Relaxed structures: I4/mmm In(101) on P-6m2 WN(0001)

3 cells of In(101) on 4 of WN(0001), with [13-1] along [11-20]; the film is strained by −0.7% and −1.3% in the plane and +1.8% along its normal. The learned potential PET-MAD placed the film on the substrate, for up to three pairs of terminations. DFT then relaxed up to 6 Å on each side of the interface, with the rest of the substrate held and the rest of the film rigid, and the same atoms of each slab alone.

The slab of P-6m2 WN(0001) alone (16 N and 16 W atoms), relaxed in r2SCAN+rVV10:
32
Lattice="5.6898 0 0 -2.8449 4.9275 0 0 0 23.04" pbc="T T F"
N 0.006 1.647 6.658
N 2.851 1.647 6.658
N -1.416 4.111 6.658
N 1.429 4.111 6.658
W 0.005 0.004 7.787
W 2.85 0.004 7.787
W -1.417 2.468 7.787
W 1.428 2.468 7.787
N 0.002 1.645 9.325
N 2.847 1.645 9.325
N -1.42 4.109 9.325
N 1.425 4.109 9.325
W 0.001 0.002 10.695
W 2.846 0.002 10.695
W -1.421 2.466 10.695
W 1.424 2.466 10.695
N -0.001 1.646 12.13
N 2.844 1.646 12.131
N -1.424 4.11 12.131
N 1.421 4.11 12.131
W -1.414 2.461 13.579
W 1.431 2.461 13.579
W -2.837 4.925 13.579
W 0.008 4.925 13.579
N 0.022 1.632 14.987
N 2.867 1.632 14.987
N -1.401 4.096 14.987
N 1.444 4.096 14.987
W -1.409 2.458 16.407
W 1.436 2.458 16.407
W -2.832 4.922 16.407
W 0.013 4.922 16.407

The strained slab of I4/mmm In(101) alone (15 In atoms), relaxed in r2SCAN+rVV10:
15
Lattice="5.6898 0 0 -2.8449 4.9275 0 0 0 24" pbc="T T F"
In 3.574 1.064 6.385
In 0.728 2.707 6.385
In -2.117 4.349 6.384
In -0.235 1.025 9.203
In 2.61 2.668 9.203
In -0.235 4.31 9.204
In 1.688 1.101 11.985
In -1.157 2.744 11.985
In 1.688 4.386 11.985
In 3.597 1.075 14.672
In 0.752 2.717 14.672
In -2.093 4.36 14.672
In -0.184 1.067 17.406
In 2.661 2.71 17.406
In -0.184 4.352 17.406

The interface (15 In, 16 N and 16 W atoms), relaxed in r2SCAN+rVV10:
47
Lattice="5.6898 0 0 -2.8449 4.9275 0 0 0 35.84" pbc="T T F"
W 0.007 0.006 6.519
W 2.851 0.006 6.519
W -1.416 2.47 6.519
W 1.429 2.47 6.519
N 0.008 1.647 7.946
N 2.853 1.647 7.946
N -1.415 4.111 7.946
N 1.43 4.111 7.946
W 0.009 0.005 9.322
W 2.854 0.005 9.322
W -1.414 2.469 9.322
W 1.431 2.469 9.322
N 0.003 1.644 10.77
N 2.848 1.644 10.77
N -1.419 4.108 10.77
N 1.426 4.108 10.77
W 0.006 0 12.193
W 2.849 0 12.193
W -1.417 2.463 12.193
W 1.428 2.464 12.189
N 0.01 1.641 13.619
N 2.854 1.641 13.619
N -1.414 4.104 13.626
N 1.432 4.104 13.618
W 1.433 2.461 15.049
W -1.412 2.464 15.061
W -2.833 4.925 15.062
W 0.009 4.924 15.06
N 0.001 1.639 16.291
N 2.861 1.636 16.291
N -1.415 4.106 16.286
N 1.431 4.112 16.291
In 4.253 0.831 18.219
In 1.42 2.469 18.242
In -1.411 4.108 18.546
In 0.313 0.953 21.217
In 3.165 2.591 21.25
In 0.332 4.245 21.282
In 2.182 1.254 24.057
In -0.662 2.896 24.057
In 2.182 4.539 24.057
In 4.092 1.227 26.744
In 1.247 2.87 26.744
In -1.598 4.512 26.744
In 0.311 1.22 29.478
In 3.156 2.862 29.478
In 0.311 4.505 29.478
